Relaxed surfaces of W6V3TiHg2 (P4/nmm)

Miller indices refer to the conventional cell with roughly a = 3.1 Å, c = 39.9 Å. A slab's termination, or an adsorbate's site, needn't be the most stable one. Unless it was free, the lattice is the bulk crystal's, which may come from another functional.

A (001) slab (4 Hg, 2 Ti, 6 V and 12 W atoms), relaxed in r2SCAN with the first 20 atoms held:
24
Lattice="3.1076 0 0 0 3.1076 0 0 0 53.13" pbc="T T F"
Ti 2.331 2.331 11.879
W 0.777 0.777 13.456
V 2.331 2.331 14.947
W 0.777 0.777 16.502
W 2.331 2.331 18.075
V 0.777 0.777 19.606
W 2.331 2.331 21.134
W 0.777 0.777 22.715
V 2.331 2.331 24.247
W 0.777 0.777 25.773
W 2.331 2.331 27.357
V 0.777 0.777 28.883
W 2.331 2.331 30.415
W 0.777 0.777 31.996
V 2.331 2.331 33.524
W 0.777 0.777 35.055
W 2.331 2.331 36.628
V 0.777 0.777 38.183
W 2.331 2.331 39.674
Ti 0.777 0.777 41.251
Hg 2.331 2.331 7.059
Hg 0.777 0.777 9.883
Hg 2.331 2.331 43.247
Hg 0.777 0.777 46.071

A (111) slab (20 Hg, 10 Ti, 30 V and 60 W atoms), relaxed in r2SCAN with the first 44 atoms held:
120
Lattice="4.3948 0 0 2.1974 40.8632 0 0 0 25.5812" pbc="T T F"
W 4.395 3.549 10.803
W 2.197 5.128 10.888
V 4.395 6.654 10.971
W 2.197 8.183 11.053
W 4.395 9.753 11.138
V 2.197 11.306 11.221
W 4.395 12.794 11.301
Ti 2.197 14.37 11.386
Hg 4.395 16.419 11.497
Hg 2.197 18.872 11.629
Hg 4.395 21.282 11.758
Hg 2.197 23.735 11.89
Ti 4.395 25.785 12.001
W 2.197 27.36 12.086
V 4.395 28.848 12.166
W 2.197 30.401 12.249
W 4.395 31.972 12.334
V 2.197 33.5 12.416
W 4.395 35.027 12.499
W 2.197 36.605 12.584
V 4.395 38.135 12.666
W 2.197 39.659 12.748
W 2.197 0.377 12.833
V 4.395 1.901 12.915
W 2.197 3.431 12.998
W 4.395 5.009 13.083
V 2.197 6.536 13.165
W 4.395 8.065 13.247
W 2.197 9.635 13.332
V 4.395 11.188 13.415
W 2.197 12.676 13.495
Ti 4.395 14.251 13.58
Hg 2.197 16.301 13.691
Hg 4.395 18.754 13.823
Hg 2.197 21.164 13.953
Hg 4.395 23.617 14.085
Ti 2.197 25.667 14.195
W 4.395 27.242 14.28
V 2.197 28.73 14.36
W 4.395 30.283 14.444
W 2.197 31.853 14.528
V 4.395 33.382 14.611
W 2.197 34.908 14.693
W 4.395 36.487 14.778
Hg 2.195 24.37 7.411
Ti 4.396 26.378 7.633
Hg 2.201 15.242 7.669
W 2.198 27.902 7.778
V 4.393 29.258 7.887
W 2.197 30.818 7.897
W 4.394 32.329 7.98
V 2.197 33.826 8.116
W 4.395 35.339 8.141
W 2.197 36.894 8.234
V 4.395 38.403 8.366
W 2.198 39.926 8.4
W 2.197 0.625 8.488
Hg 4.403 17.164 8.493
V 4.394 2.144 8.62
Hg 2.213 19.177 8.616
Hg 4.418 21.273 8.641
W 2.197 3.674 8.654
W 4.394 5.232 8.734
V 2.198 6.749 8.87
W 4.396 8.269 8.892
W 2.197 9.799 8.979
V 4.395 11.346 9.125
W 2.199 12.736 9.12
Ti 4.397 14.327 9.242
Hg 4.395 24 9.636
Ti 2.199 25.991 9.765
W 4.395 27.557 9.907
V 2.197 29.052 9.982
W 4.394 30.598 10.052
W 2.197 32.146 10.146
V 4.394 33.67 10.22
W 2.197 35.188 10.301
W 4.395 36.749 10.388
V 2.198 38.273 10.468
W 4.395 0.5 10.638
W 4.395 39.797 10.552
V 2.197 2.026 10.718
V 2.198 38.01 14.864
W 4.395 39.536 14.943
W 4.395 0.239 15.029
V 2.197 1.763 15.113
W 4.395 3.287 15.193
W 2.197 4.848 15.281
V 4.395 6.367 15.361
W 2.198 7.89 15.435
W 4.395 9.438 15.529
V 2.197 10.984 15.599
W 4.394 12.479 15.674
Ti 2.196 14.045 15.816
Hg 4.394 16.036 15.945
Ti 4.392 25.709 16.339
W 2.196 27.3 16.462
V 4.395 28.69 16.457
W 2.198 30.237 16.602
W 4.394 31.767 16.69
V 2.197 33.287 16.711
W 4.395 34.804 16.847
Hg 4.372 18.763 16.94
W 2.198 36.362 16.927
Hg 2.182 20.859 16.965
V 4.395 37.892 16.961
Hg 4.386 22.872 17.088
W 2.197 39.411 17.093
W 2.197 0.11 17.181
V 4.394 1.633 17.215
W 2.197 3.142 17.347
W 4.394 4.697 17.44
V 2.198 6.21 17.465
W 4.395 7.707 17.601
W 2.198 9.218 17.684
V 4.396 10.778 17.695
W 2.197 12.134 17.803
Ti 4.393 13.658 17.948
Hg 2.194 24.794 17.912
Hg 2.2 15.666 18.17

A (112) slab (20 Hg, 10 Ti, 30 V and 60 W atoms), relaxed in r2SCAN with the first 50 atoms held:
120
Lattice="4.3948 0 0 0 41.04 0 0 0 27.0639" pbc="T T F"
W 2.197 39.194 11.262
W 0 40.768 11.432
Hg 2.197 20.661 11.476
V 2.197 1.246 11.595
Hg 0 23.103 11.739
W 0 2.769 11.759
W 2.197 4.341 11.929
Ti 2.197 25.144 11.959
V 0 5.86 12.092
W 0 26.713 12.128
W 2.197 7.383 12.256
V 2.197 28.194 12.288
W 0 8.946 12.425
W 0 29.741 12.454
V 2.197 10.493 12.591
W 2.197 31.304 12.623
W 0 11.974 12.751
V 0 32.827 12.787
Ti 2.197 13.543 12.92
W 2.197 34.346 12.95
Hg 0 15.584 13.14
W 0 35.918 13.12
V 2.197 37.441 13.284
Hg 2.197 18.026 13.403
W 0 38.959 13.447
W 2.197 40.533 13.617
Hg 0 20.426 13.661
V 0 1.011 13.78
W 2.197 2.533 13.944
Hg 2.197 22.868 13.924
W 0 4.105 14.114
Ti 0 24.909 14.144
V 2.197 5.625 14.277
W 2.197 26.477 14.313
W 0 7.147 14.441
V 0 27.959 14.473
W 2.197 8.711 14.61
W 2.197 29.505 14.639
V 0 10.257 14.776
W 0 31.069 14.808
W 2.197 11.739 14.936
V 2.197 32.591 14.971
Ti 0 13.308 15.105
W 0 34.111 15.135
Hg 2.197 15.349 15.324
W 2.197 35.683 15.304
V 0 37.206 15.468
Hg 0 17.79 15.587
W 2.197 38.723 15.632
W 0 40.298 15.802
Hg 0 23.893 7.347
Ti 2.197 25.914 7.672
W 0 27.453 7.866
V 2.197 28.806 8.037
W 0 30.368 8.133
W 2.197 31.878 8.29
V 0 33.366 8.509
W 2.197 34.877 8.613
Hg 0 20.996 8.659
W 0 36.424 8.789
V 2.197 37.927 9.004
W 0 39.447 9.122
Hg 2.197 18.848 9.185
W 2.197 41.003 9.294
V 0 1.475 9.507
Hg 2.197 23.353 9.507
W 2.197 3 9.621
Hg 0 16.915 9.644
W 0 4.555 9.782
Ti 0 25.449 9.756
V 2.197 6.062 10
W 2.197 27.018 9.974
W 0 7.578 10.104
V 0 28.504 10.12
W 2.197 9.088 10.267
W 2.197 30.047 10.27
W 0 31.588 10.447
V 0 10.645 10.502
Hg 2.197 15.269 10.503
W 2.197 12.018 10.599
V 2.197 33.104 10.601
Ti 0 13.564 10.736
W 0 34.617 10.763
W 2.197 36.17 10.934
V 0 37.687 11.095
V 2.197 0.764 15.969
W 0 2.282 16.13
W 2.197 3.835 16.301
Ti 2.197 24.888 16.328
V 0 5.348 16.463
W 0 26.434 16.465
W 2.197 6.864 16.617
Hg 0 23.182 16.561
V 2.197 27.806 16.562
W 0 8.405 16.794
W 0 29.364 16.797
V 2.197 9.947 16.943
W 2.197 30.873 16.96
W 0 11.434 17.09
V 0 32.39 17.064
Ti 2.197 13.002 17.308
W 2.197 33.897 17.282
Hg 2.197 21.537 17.42
W 0 35.452 17.443
Hg 0 15.098 17.557
V 2.197 36.976 17.557
W 0 38.489 17.77
Hg 0 19.604 17.879
W 2.197 40.045 17.942
V 0 0.525 18.06
W 2.197 2.028 18.275
Hg 2.197 17.456 18.405
W 0 3.575 18.451
V 2.197 5.086 18.555
W 0 6.574 18.774
W 2.197 8.083 18.931
V 0 9.646 19.027
W 2.197 10.999 19.198
Ti 0 12.537 19.392
Hg 2.197 14.559 19.717

A (102) slab (16 Hg, 8 Ti, 24 V and 48 W atoms), relaxed in r2SCAN with the first 36 atoms held:
96
Lattice="3.1076 0 0 0 41.2747 0 0 0 26.929" pbc="T T F"
Hg 0.777 20.778 11.342
W 0.777 41.005 11.28
V 2.331 10.667 11.374
V 2.331 33.108 11.649
W 0.777 2.753 11.74
Ti 2.331 13.7 11.836
Ti 0.777 25.235 12.021
W 2.331 36.182 12.117
V 0.777 5.827 12.208
Hg 2.331 18.157 12.515
V 0.777 28.268 12.483
W 2.331 39.205 12.577
W 0.777 8.895 12.676
V 2.331 1.005 13.046
W 0.777 31.36 12.954
W 0.777 11.906 13.134
Hg 2.331 22.972 13.248
W 0.777 34.385 13.415
W 2.331 4.082 13.514
Hg 0.777 15.495 13.681
W 2.331 26.561 13.795
V 0.777 37.462 13.883
W 2.331 7.107 13.975
W 2.331 29.572 14.253
V 2.331 10.199 14.446
Hg 0.777 20.31 14.414
W 0.777 40.537 14.352
V 2.331 32.64 14.721
W 0.777 2.285 14.812
Ti 2.331 13.232 14.908
Ti 0.777 24.767 15.093
W 2.331 35.714 15.189
V 0.777 5.359 15.28
Hg 2.331 17.689 15.587
V 0.777 27.8 15.555
W 2.331 38.737 15.649
Hg 0.777 12.858 6.775
W 2.331 5.092 7.479
W 2.331 27.879 7.786
W 2.331 7.657 7.886
V 0.777 38.325 7.923
Hg 0.777 21.304 8.107
W 2.331 30.331 8.147
W 0.777 0.342 8.375
V 2.331 11.073 8.481
W 0.777 3.269 8.602
V 2.331 33.563 8.774
Ti 2.331 14.076 8.877
Ti 0.777 25.874 8.918
W 2.331 36.718 9.031
V 0.777 6.231 9.237
Hg 2.331 18.671 9.162
W 0.777 9.294 9.524
V 0.777 28.791 9.547
W 2.331 39.71 9.471
W 0.777 31.842 9.836
V 2.331 1.511 9.947
Hg 2.331 23.537 9.889
W 0.777 12.32 10.065
Hg 0.777 16.081 10.28
W 0.777 34.874 10.3
W 2.331 4.52 10.455
W 2.331 27.042 10.721
V 0.777 37.952 10.816
W 2.331 7.583 10.925
W 2.331 30.082 11.209
W 0.777 8.385 15.72
W 0.777 30.884 16.004
V 2.331 0.515 16.113
W 0.777 11.426 16.208
W 0.777 33.947 16.474
W 2.331 3.593 16.629
Hg 2.331 22.386 16.649
W 2.331 26.147 16.864
Hg 0.777 14.93 17.04
V 0.777 36.956 16.982
W 2.331 6.625 17.093
V 2.331 9.676 17.382
W 2.331 29.173 17.405
W 0.777 40.032 17.458
V 2.331 32.236 17.692
Hg 0.777 19.796 17.767
W 0.777 1.749 17.898
Ti 2.331 12.593 18.011
Ti 0.777 24.391 18.052
V 0.777 4.904 18.155
W 2.331 35.199 18.327
V 0.777 27.394 18.448
W 2.331 38.125 18.554
W 0.777 8.136 18.782
Hg 2.331 17.163 18.822
V 2.331 0.142 19.006
W 0.777 30.81 19.043
W 0.777 10.588 19.143
W 0.777 33.375 19.45
Hg 2.331 25.609 20.154

A (114) slab (20 Hg, 10 Ti, 30 V and 60 W atoms), relaxed in r2SCAN with the first 74 atoms held:
120
Lattice="4.3948 0 0 0 41.74 0 0 0 30.3822" pbc="T T F"
Hg 0 21.906 11.666
W 0 33.423 11.899
W 0 2.764 12.038
Ti 2.197 23.913 12.099
W 2.197 34.969 12.232
V 2.197 4.258 12.36
W 0 25.455 12.431
V 0 36.466 12.555
W 0 5.755 12.683
V 2.197 26.912 12.745
Hg 2.197 16.682 12.789
W 2.197 37.958 12.876
W 2.197 7.292 13.014
W 0 28.432 13.072
W 0 39.506 13.21
V 0 8.813 13.341
Hg 0 19.042 13.297
W 2.197 29.97 13.403
V 2.197 40.999 13.531
W 2.197 10.27 13.655
V 0 31.466 13.726
Hg 2.197 21.443 13.814
W 0 0.756 13.854
Ti 0 11.812 13.987
W 2.197 32.961 14.047
W 2.197 2.301 14.187
Ti 0 23.45 14.247
Hg 2.197 13.819 14.42
W 0 34.506 14.38
V 0 3.796 14.508
W 2.197 24.992 14.579
V 2.197 36.003 14.703
W 2.197 5.292 14.831
Hg 0 16.22 14.937
V 0 26.449 14.893
W 0 37.496 15.024
W 0 6.83 15.162
W 2.197 27.969 15.22
Hg 2.197 18.58 15.445
W 2.197 39.044 15.358
V 2.197 8.35 15.49
W 0 29.507 15.551
V 0 40.536 15.679
W 0 9.807 15.803
V 2.197 31.004 15.874
W 2.197 0.293 16.002
Hg 0 20.98 15.962
Ti 2.197 11.349 16.136
W 0 32.498 16.196
W 0 1.839 16.335
Ti 2.197 22.987 16.395
W 2.197 34.043 16.528
Hg 0 13.356 16.568
V 2.197 3.333 16.657
W 0 24.529 16.727
V 0 35.541 16.851
W 0 4.83 16.979
V 2.197 25.986 17.041
Hg 2.197 15.757 17.085
W 2.197 37.033 17.172
W 2.197 6.367 17.31
W 0 27.507 17.368
W 0 38.581 17.506
V 0 7.887 17.638
Hg 0 18.117 17.593
W 2.197 29.044 17.699
V 2.197 40.073 17.827
W 2.197 9.344 17.951
V 0 30.541 18.022
W 0 41.57 18.15
Ti 0 10.886 18.284
W 2.197 32.035 18.344
W 2.197 1.376 18.483
Hg 2.197 12.893 18.716
Hg 0 23.412 7.218
Ti 2.197 25.178 7.886
W 0 26.653 8.254
V 2.197 27.977 8.575
W 0 29.51 8.835
Hg 0 20.218 9.201
W 2.197 30.989 9.151
Hg 2.197 22.498 9.335
V 0 32.443 9.525
W 2.197 33.935 9.792
Ti 0 24.46 9.938
W 0 35.451 10.135
W 2.197 25.989 10.319
Hg 2.197 18.584 10.515
V 2.197 36.925 10.504
V 0 27.449 10.617
W 0 38.432 10.778
W 2.197 28.961 10.93
W 2.197 39.966 11.112
W 0 30.471 11.265
V 0 41.454 11.478
V 2.197 31.958 11.579
W 2.197 1.228 11.748
W 0 33.571 18.634
V 0 2.841 18.803
V 2.197 35.085 18.904
W 2.197 4.329 19.117
W 0 36.574 19.27
W 0 5.838 19.452
W 2.197 38.107 19.604
V 2.197 7.35 19.765
Hg 0 16.215 19.867
V 0 39.614 19.878
W 0 8.811 20.063
W 2.197 41.088 20.247
Ti 2.197 10.339 20.444
W 0 0.865 20.59
V 2.197 2.356 20.858
Hg 0 12.301 21.047
W 0 3.81 21.231
Hg 2.197 14.581 21.181
W 2.197 5.289 21.547
V 0 6.822 21.807
W 2.197 8.146 22.128
Ti 0 9.621 22.496
Hg 2.197 11.388 23.164

A (110) slab (20 Hg, 10 Ti, 30 V and 60 W atoms), relaxed in r2SCAN with the first 24 atoms held:
120
Lattice="4.3948 0 0 0 40.8041 0 0 0 23.5295" pbc="T T F"
W 2.197 0.792 11.765
V 0 2.318 11.765
W 2.197 3.85 11.765
W 0 5.431 11.765
V 2.197 6.959 11.765
W 0 8.49 11.765
W 2.197 10.063 11.765
V 0 11.618 11.765
W 2.197 13.109 11.765
Ti 0 14.686 11.765
Hg 2.197 16.739 11.765
Hg 0 19.195 11.765
Hg 2.197 21.609 11.765
Hg 0 24.065 11.765
Ti 2.197 26.118 11.765
W 0 27.695 11.765
V 2.197 29.186 11.765
W 0 30.741 11.765
W 2.197 32.314 11.765
V 0 33.845 11.765
W 2.197 35.373 11.765
W 0 36.954 11.765
V 2.197 38.486 11.765
W 0 40.012 11.765
Hg 2.197 15.26 5.75
Hg 0 25.544 5.75
Hg 0 17.235 6.608
Hg 2.197 23.569 6.608
Hg 2.197 19.285 6.911
Hg 0 21.519 6.911
W 2.197 0.783 7.409
W 2.197 3.821 7.407
W 0 5.379 7.399
W 0 8.403 7.397
W 2.197 9.929 7.403
W 2.197 12.852 7.393
Ti 0 14.421 7.382
Ti 2.197 26.384 7.382
W 0 27.952 7.393
W 0 30.875 7.403
W 2.197 32.401 7.397
W 2.197 35.425 7.399
W 0 36.983 7.407
W 0 40.021 7.409
V 0 2.301 7.459
V 2.197 6.894 7.458
V 0 11.473 7.467
V 2.197 29.331 7.467
V 0 33.91 7.458
V 2.197 38.503 7.459
Hg 0 16.57 9.495
Hg 2.197 24.234 9.495
W 0 0.784 9.565
V 2.197 2.311 9.563
W 0 3.838 9.564
W 2.197 5.404 9.563
V 0 6.925 9.562
W 2.197 8.452 9.571
W 0 10.005 9.562
V 2.197 11.555 9.578
W 0 13.052 9.571
Ti 2.197 14.628 9.551
Ti 0 26.176 9.551
W 2.197 27.752 9.571
V 0 29.249 9.578
W 2.197 30.799 9.562
W 0 32.352 9.571
V 2.197 33.879 9.562
W 0 35.4 9.563
W 2.197 36.966 9.564
V 0 38.493 9.563
W 2.197 40.02 9.565
W 0 0.784 13.964
V 2.197 2.311 13.967
W 0 3.838 13.966
W 2.197 5.404 13.967
V 0 6.925 13.968
W 2.197 8.452 13.959
W 0 10.005 13.967
V 2.197 11.555 13.951
W 0 13.052 13.959
Ti 2.197 14.628 13.979
Hg 0 16.57 14.034
Hg 2.197 24.234 14.034
Ti 0 26.176 13.979
W 2.197 27.752 13.959
V 0 29.249 13.951
W 2.197 30.799 13.967
W 0 32.352 13.959
V 2.197 33.879 13.968
W 0 35.4 13.967
W 2.197 36.966 13.966
V 0 38.493 13.967
W 2.197 40.02 13.964
W 2.197 0.783 16.12
V 0 2.301 16.07
W 2.197 3.821 16.123
W 0 5.379 16.131
V 2.197 6.894 16.071
W 0 8.403 16.132
W 2.197 9.929 16.126
V 0 11.473 16.063
W 2.197 12.852 16.137
Ti 0 14.421 16.148
Ti 2.197 26.384 16.148
W 0 27.952 16.137
V 2.197 29.331 16.063
W 0 30.875 16.126
W 2.197 32.401 16.132
V 0 33.91 16.071
W 2.197 35.425 16.131
W 0 36.983 16.123
V 2.197 38.503 16.07
W 0 40.021 16.12
Hg 2.197 19.285 16.619
Hg 0 21.519 16.619
Hg 0 17.235 16.922
Hg 2.197 23.569 16.922
Hg 2.197 15.26 17.779
Hg 0 25.544 17.779

A (113) slab (20 Hg, 10 Ti, 30 V and 60 W atoms), relaxed in r2SCAN with the first 60 atoms held:
120
Lattice="4.3948 0 0 2.1974 41.3331 0 0 0 28.7563" pbc="T T F"
Hg 4.395 22.53 11.708
V 4.395 37.117 11.839
V 2.197 9.893 11.893
Ti 2.197 24.557 12.036
W 4.395 11.364 12.13
W 2.197 38.624 12.083
W 4.395 26.114 12.288
W 4.395 40.187 12.335
Ti 2.197 12.921 12.382
V 2.197 27.586 12.525
V 4.395 0.361 12.579
Hg 4.395 14.948 12.709
W 2.197 1.873 12.823
W 4.395 29.121 12.773
W 2.197 30.673 13.024
W 4.395 3.434 13.075
Hg 2.197 17.372 13.101
V 2.197 4.943 13.319
V 4.395 32.185 13.268
Hg 4.395 19.755 13.486
W 2.197 33.694 13.512
W 4.395 6.454 13.563
W 2.197 8.007 13.814
W 4.395 35.255 13.764
Hg 2.197 22.18 13.878
V 2.197 36.767 14.008
V 4.395 9.542 14.062
Ti 4.395 24.207 14.205
W 2.197 11.013 14.3
W 4.395 38.273 14.252
W 2.197 25.764 14.457
W 2.197 39.837 14.504
Ti 4.395 12.571 14.551
V 2.197 0.011 14.748
V 4.395 27.235 14.694
Hg 2.197 14.597 14.879
W 2.197 28.77 14.942
W 4.395 1.523 14.992
W 2.197 3.083 15.244
W 4.395 30.323 15.193
Hg 4.395 17.022 15.27
V 2.197 31.835 15.438
V 4.395 4.592 15.488
W 2.197 6.104 15.732
Hg 2.197 19.405 15.655
W 4.395 33.343 15.681
W 2.197 34.904 15.933
W 4.395 7.656 15.983
Hg 4.395 21.829 16.047
V 2.197 9.192 16.231
V 4.395 36.416 16.178
Ti 2.197 23.856 16.374
W 2.197 37.923 16.421
W 4.395 10.663 16.469
W 4.395 25.413 16.626
Ti 2.197 12.22 16.72
W 4.395 39.486 16.674
V 2.197 26.885 16.864
V 2.197 40.993 16.917
Hg 4.395 14.247 17.048
Hg 4.394 23.852 7.152
Ti 2.196 25.635 7.745
W 4.394 27.111 8.05
V 2.197 28.447 8.308
W 4.395 29.994 8.49
W 2.197 31.487 8.73
V 4.396 32.959 9.026
Hg 4.393 20.885 9.224
W 2.198 34.46 9.21
Hg 2.197 23.041 9.355
W 4.395 35.994 9.469
Ti 4.396 25.001 9.843
V 2.196 37.482 9.763
Hg 2.196 19.025 9.948
W 4.395 38.994 9.961
W 2.197 26.544 10.147
W 2.198 40.538 10.215
V 4.395 28.02 10.375
V 2.199 0.706 10.507
W 2.197 29.547 10.609
W 4.395 2.229 10.704
Hg 4.394 17.255 10.908
W 4.395 31.077 10.867
W 2.197 3.778 10.952
V 2.198 32.58 11.101
V 4.394 5.279 11.247
W 4.395 34.081 11.343
W 2.197 6.814 11.429
W 2.197 35.621 11.596
W 4.394 8.325 11.681
W 4.395 28.452 17.075
W 2.197 1.156 17.16
W 2.198 29.963 17.327
W 4.395 2.696 17.414
V 4.395 31.498 17.51
V 2.197 4.197 17.655
Hg 4.396 19.522 17.848
W 2.198 32.999 17.804
W 4.395 5.7 17.89
W 2.198 7.23 18.147
W 4.395 34.548 18.052
V 2.196 36.071 18.249
V 4.395 8.757 18.382
W 4.395 37.573 18.541
W 2.197 10.233 18.609
Hg 2.199 17.753 18.808
W 2.197 39.117 18.796
Ti 4.394 11.777 18.914
V 4.396 40.629 18.994
W 4.395 0.783 19.288
Hg 2.198 13.736 19.401
W 2.197 2.317 19.547
Hg 4.396 15.892 19.532
V 4.394 3.819 19.73
W 2.198 5.291 20.026
W 4.394 6.783 20.266
V 2.198 8.33 20.448
W 4.396 9.666 20.707
Ti 2.198 11.143 21.011
Hg 4.396 12.925 21.604

A (114) slab (20 Hg, 10 Ti, 30 V and 60 W atoms), relaxed in r2SCAN with the first 74 atoms held:
120
Lattice="4.3948 0 0 0 41.74 0 0 0 30.3822" pbc="T T F"
Hg 0 21.906 11.666
W 0 33.423 11.899
W 0 2.764 12.038
Ti 2.197 23.913 12.099
W 2.197 34.969 12.232
V 2.197 4.258 12.36
W 0 25.455 12.431
V 0 36.466 12.555
W 0 5.755 12.683
V 2.197 26.912 12.745
Hg 2.197 16.682 12.789
W 2.197 37.958 12.876
W 2.197 7.292 13.014
W 0 28.432 13.072
W 0 39.506 13.21
V 0 8.813 13.341
Hg 0 19.042 13.297
W 2.197 29.97 13.403
V 2.197 40.999 13.531
W 2.197 10.27 13.655
V 0 31.466 13.726
Hg 2.197 21.443 13.814
W 0 0.756 13.854
Ti 0 11.812 13.987
W 2.197 32.961 14.047
W 2.197 2.301 14.187
Ti 0 23.45 14.247
Hg 2.197 13.819 14.42
W 0 34.506 14.38
V 0 3.796 14.508
W 2.197 24.992 14.579
V 2.197 36.003 14.703
W 2.197 5.292 14.831
Hg 0 16.22 14.937
V 0 26.449 14.893
W 0 37.496 15.024
W 0 6.83 15.162
W 2.197 27.969 15.22
Hg 2.197 18.58 15.445
W 2.197 39.044 15.358
V 2.197 8.35 15.49
W 0 29.507 15.551
V 0 40.536 15.679
W 0 9.807 15.803
V 2.197 31.004 15.874
W 2.197 0.293 16.002
Hg 0 20.98 15.962
Ti 2.197 11.349 16.136
W 0 32.498 16.196
W 0 1.839 16.335
Ti 2.197 22.987 16.395
W 2.197 34.043 16.528
Hg 0 13.356 16.568
V 2.197 3.333 16.657
W 0 24.529 16.727
V 0 35.541 16.851
W 0 4.83 16.979
V 2.197 25.986 17.041
Hg 2.197 15.757 17.085
W 2.197 37.033 17.172
W 2.197 6.367 17.31
W 0 27.507 17.368
W 0 38.581 17.506
V 0 7.887 17.638
Hg 0 18.117 17.593
W 2.197 29.044 17.699
V 2.197 40.073 17.827
W 2.197 9.344 17.951
V 0 30.541 18.022
W 0 41.57 18.15
Ti 0 10.886 18.284
W 2.197 32.035 18.344
W 2.197 1.376 18.483
Hg 2.197 12.893 18.716
Hg 0 23.424 7.223
Ti 2.197 25.152 7.893
W 0 26.638 8.259
V 2.197 27.963 8.584
W 0 29.498 8.836
W 2.197 30.981 9.151
Hg 2.197 22.528 9.314
V 0 32.438 9.524
W 2.197 33.93 9.793
Ti 0 24.44 9.941
Hg 2.197 19.716 10.087
W 0 35.448 10.135
W 2.197 25.974 10.324
V 2.197 36.923 10.504
Hg 0 17.647 10.589
V 0 27.441 10.622
W 0 38.431 10.779
W 2.197 28.956 10.931
W 2.197 39.965 11.112
W 0 30.468 11.264
V 0 41.454 11.478
V 2.197 31.956 11.578
W 2.197 1.228 11.749
W 0 33.571 18.633
V 0 2.843 18.804
V 2.197 35.085 18.904
W 2.197 4.331 19.118
W 0 36.575 19.27
W 0 5.843 19.451
W 2.197 38.109 19.603
V 2.197 7.358 19.76
Hg 2.197 17.152 19.793
V 0 39.616 19.878
W 0 8.825 20.059
W 2.197 41.091 20.248
Hg 0 15.084 20.295
Ti 2.197 10.359 20.441
W 0 0.869 20.589
V 2.197 2.361 20.858
Hg 0 12.271 21.068
W 0 3.819 21.231
W 2.197 5.301 21.546
V 0 6.836 21.798
W 2.197 8.161 22.123
Ti 0 9.647 22.489
Hg 2.197 11.375 23.159
